Relaxed structures from a DFT study of these cases:
- Mo(C6H6)2 adsorbed on a full inhibitor layer of acetylacetone (enol) (bound by Hacac → C5H7O2* + ½ H2; 3.4 per nm²) on bare TiN(100)
- the reaction [C5H7O2]* + Mo(C6H6)2 → [C5H7O2]Mo(C6H6)* + C6H6 at a full inhibitor layer of acetylacetone (enol) (bound by Hacac → C5H7O2* + ½ H2; 3.4 per nm²) on bare TiN(100)
- the reaction Mo(C6H6)2 → C12H11Mo* + H* (by C-H scission, on the surface's metal atoms) at a full inhibitor layer of acetylacetone (enol) (bound by Hacac → C5H7O2* + ½ H2; 3.4 per nm²) on bare TiN(100)
- Mo(C6H6)2 adsorbed on a full inhibitor layer of acetylacetone (enol) (bound by Hacac → C5H7O2* + ½ H2; 3.4 per nm²), less one molecule per cell, on bare TiN(100)
- the reaction [C5H7O2]* + Mo(C6H6)2 → [C5H7O2]Mo(C6H6)* + C6H6 at a full inhibitor layer of acetylacetone (enol) (bound by Hacac → C5H7O2* + ½ H2; 3.4 per nm²), less one molecule per cell, on bare TiN(100)
- the reaction Mo(C6H6)2 → C12H11Mo* + H* (by C-H scission, on the surface's metal atoms) at a full inhibitor layer of acetylacetone (enol) (bound by Hacac → C5H7O2* + ½ H2; 3.4 per nm²), less one molecule per cell, on bare TiN(100)

They can include metastable forms and reference structures, such as a clean host or a free molecule. Learned potentials proposed many of the starting structures, and made any amorphous part.

A slab (C31H41MoN80O10Ti80), relaxed in r2SCAN+rVV10 with the first 80 atoms held:
243
Lattice="13.3585 0 0 0 13.3585 0 0 0 30" pbc="T T F"
N 0 0 6
N 6.679 0 6
Ti 4.676 0.668 6
Ti 11.355 0.668 6
N 2.672 1.336 6
N 9.351 1.336 6
Ti 0.668 2.004 6
Ti 7.347 2.004 6
N 5.343 2.672 6
N 12.023 2.672 6
Ti 3.34 3.34 6
Ti 10.019 3.34 6
N 1.336 4.008 6
N 8.015 4.008 6
Ti 6.011 4.676 6
Ti 12.691 4.676 6
N 4.008 5.343 6
N 10.687 5.343 6
Ti 2.004 6.011 6
Ti 8.683 6.011 6
N 0 6.679 6
N 6.679 6.679 6
Ti 4.676 7.347 6
Ti 11.355 7.347 6
N 2.672 8.015 6
N 9.351 8.015 6
Ti 0.668 8.683 6
Ti 7.347 8.683 6
N 5.343 9.351 6
N 12.023 9.351 6
Ti 3.34 10.019 6
Ti 10.019 10.019 6
N 1.336 10.687 6
N 8.015 10.687 6
Ti 6.011 11.355 6
Ti 12.691 11.355 6
N 4.008 12.023 6
N 10.687 12.023 6
Ti 2.004 12.691 6
Ti 8.683 12.691 6
Ti 0 0 8.112
Ti 6.679 0 8.112
N 4.676 0.668 8.112
N 11.355 0.668 8.112
Ti 2.672 1.336 8.112
Ti 9.351 1.336 8.112
N 0.668 2.004 8.112
N 7.347 2.004 8.112
Ti 5.343 2.672 8.112
Ti 12.023 2.672 8.112
N 3.34 3.34 8.112
N 10.019 3.34 8.112
Ti 1.336 4.008 8.112
Ti 8.015 4.008 8.112
N 6.011 4.676 8.112
N 12.691 4.676 8.112
Ti 4.008 5.343 8.112
Ti 10.687 5.343 8.112
N 2.004 6.011 8.112
N 8.683 6.011 8.112
Ti 0 6.679 8.112
Ti 6.679 6.679 8.112
N 4.676 7.347 8.112
N 11.355 7.347 8.112
Ti 2.672 8.015 8.112
Ti 9.351 8.015 8.112
N 0.668 8.683 8.112
N 7.347 8.683 8.112
Ti 5.343 9.351 8.112
Ti 12.023 9.351 8.112
N 3.34 10.019 8.112
N 10.019 10.019 8.112
Ti 1.336 10.687 8.112
Ti 8.015 10.687 8.112
N 6.011 11.355 8.112
N 12.691 11.355 8.112
Ti 4.008 12.023 8.112
Ti 10.687 12.023 8.112
N 2.004 12.691 8.112
N 8.683 12.691 8.112
N 0.002 0.003 10.24
N 6.678 0.005 10.239
Ti 4.644 0.666 10.226
Ti 11.323 0.658 10.228
Ti 0.697 2.008 10.224
Ti 7.372 2.014 10.242
N 5.341 2.674 10.235
N 12.02 2.67 10.243
Ti 3.313 3.331 10.241
Ti 9.988 3.328 10.247
Ti 6.039 4.688 10.222
Ti 12.719 4.682 10.225
N 4.004 5.342 10.245
N 10.687 5.336 10.246
Ti 1.976 6.024 10.232
Ti 8.659 5.995 10.215
Ti 11.381 7.337 10.227
Ti 4.668 7.352 10.228
N 9.361 8.013 10.233
Ti 0.692 8.67 10.232
Ti 7.345 8.659 10.199
N 12.031 9.348 10.236
N 5.34 9.352 10.235
Ti 3.32 10.028 10.224
Ti 10.029 10.046 10.211
N 8.013 10.69 10.233
Ti 12.702 11.349 10.215
Ti 5.991 11.36 10.217
Ti 2.031 12.686 10.228
Ti 8.711 12.711 10.217
N 2.672 1.334 10.273
N 9.348 1.339 10.275
N 1.335 4.011 10.257
N 8.013 4.005 10.269
N 6.673 6.681 10.253
N 13.357 6.681 10.269
N 2.677 8.015 10.267
N 1.335 10.686 10.26
N 4.01 12.02 10.26
N 10.696 12.022 10.253
Ti 5.332 2.67 12.227
Ti 12.007 2.665 12.221
Ti 10.682 5.348 12.228
Ti 4.006 5.364 12.224
Ti 9.348 8.017 12.207
Ti 5.357 9.347 12.217
Ti 12.021 9.348 12.22
Ti 8.026 10.689 12.207
Ti 6.675 13.346 12.211
Ti 13.357 13.353 12.214
N 4.696 0.669 12.329
N 11.373 0.673 12.35
N 0.651 1.993 12.329
N 7.328 1.99 12.343
N 5.984 4.684 12.31
N 12.662 4.669 12.318
N 2.021 6.01 12.314
N 8.703 6.024 12.328
N 4.683 7.349 12.338
N 0.657 8.684 12.303
N 7.364 8.711 12.309
N 3.358 10.013 12.293
N 10.014 9.999 12.345
N 6.041 11.344 12.343
N 12.693 11.355 12.302
N 1.991 12.697 12.31
N 8.67 12.671 12.326
Ti 2.671 1.313 12.441
Ti 9.353 1.318 12.426
N 10.022 3.346 12.402
N 3.351 3.353 12.363
Ti 1.345 3.992 12.384
Ti 8.003 4.016 12.399
Ti 0.01 6.675 12.43
Ti 6.695 6.689 12.385
N 11.334 7.354 12.364
Ti 2.677 8.036 12.437
Ti 1.338 10.692 12.415
Ti 4.006 12.016 12.408
Ti 10.712 12.027 12.378
O 1.324 10.671 14.347
O 1.107 4.094 14.357
O 7.608 4.191 14.442
O 13.334 6.723 14.422
O 6.804 6.944 14.37
O 2.653 8.12 14.394
O 10.767 11.949 14.376
O 4.058 12.015 14.359
O 9.228 1.116 14.508
O 2.727 1.246 14.458
H 4.748 2.926 14.463
H 6.289 2.004 14.649
H 12.105 2.388 14.881
H 0.398 1.774 15.098
C 5.673 2.804 15.055
C 6.437 4.086 15.116
H 10.08 9.525 15.088
C 0.213 3.914 15.239
H 10.368 5.445 15.253
C 9.965 11.628 15.31
C 13.043 2.518 15.448
C 6.231 6.569 15.45
C 8.803 0.485 15.514
C 12.977 6.302 15.568
C 2.415 8.246 15.635
C 1.365 10.528 15.606
C 4.319 12.303 15.565
C 3.132 1.162 15.661
C 5.83 5.246 15.702
H 6.009 11.017 15.731
C 9.002 12.481 15.834
H 5.12 8.308 15.89
C 10.154 10.258 15.898
H 5.32 2.49 16.038
H 2.727 3.233 16.044
C 13.036 4.967 15.987
H 3.463 6.434 16.03
H 11.534 7.797 15.999
H 13.085 11.809 16.043
H 8.917 7.317 16.102
C 3.894 0.114 16.203
C 9.887 5.361 16.219
C 1.893 9.4 16.245
H 1.307 12.567 16.204
H 8.03 2.309 16.305
H 11.165 10.175 16.305
C 5.129 11.289 16.322
C 5.869 7.683 16.385
H 4.526 10.385 16.448
C 0.749 11.646 16.398
H 12.775 2.341 16.492
Mo 7.925 4.606 16.527
H 5.071 5.057 16.455
H 1.787 6.415 16.537
C 2.685 7.039 16.49
C 12.393 7.333 16.488
H 6.972 0.891 16.575
C 8.006 1.244 16.551
C 2.76 2.292 16.593
H 10.578 3.326 16.573
H 13.133 8.123 16.646
H 6.746 8.313 16.551
C 9.057 6.425 16.7
H 9.431 10.02 16.678
H 8.461 12.123 16.702
H 12.497 4.721 16.891
H 1.764 2.121 17.008
C 10.039 4.166 16.99
H 4.162 0.215 17.248
H 5.477 7.335 17.338
H 1.82 9.377 17.326
H 5.441 11.646 17.303
H 3.452 2.365 17.432
H 12.077 6.916 17.442
H 8.428 1.102 17.546
H 2.961 7.308 17.51
H 0.745 11.452 17.47
C 8.35 6.253 17.936
C 9.271 3.994 18.177
H 7.655 7.015 18.259
H 9.281 3.04 18.688
C 8.445 5.044 18.675
H 7.856 4.897 19.569
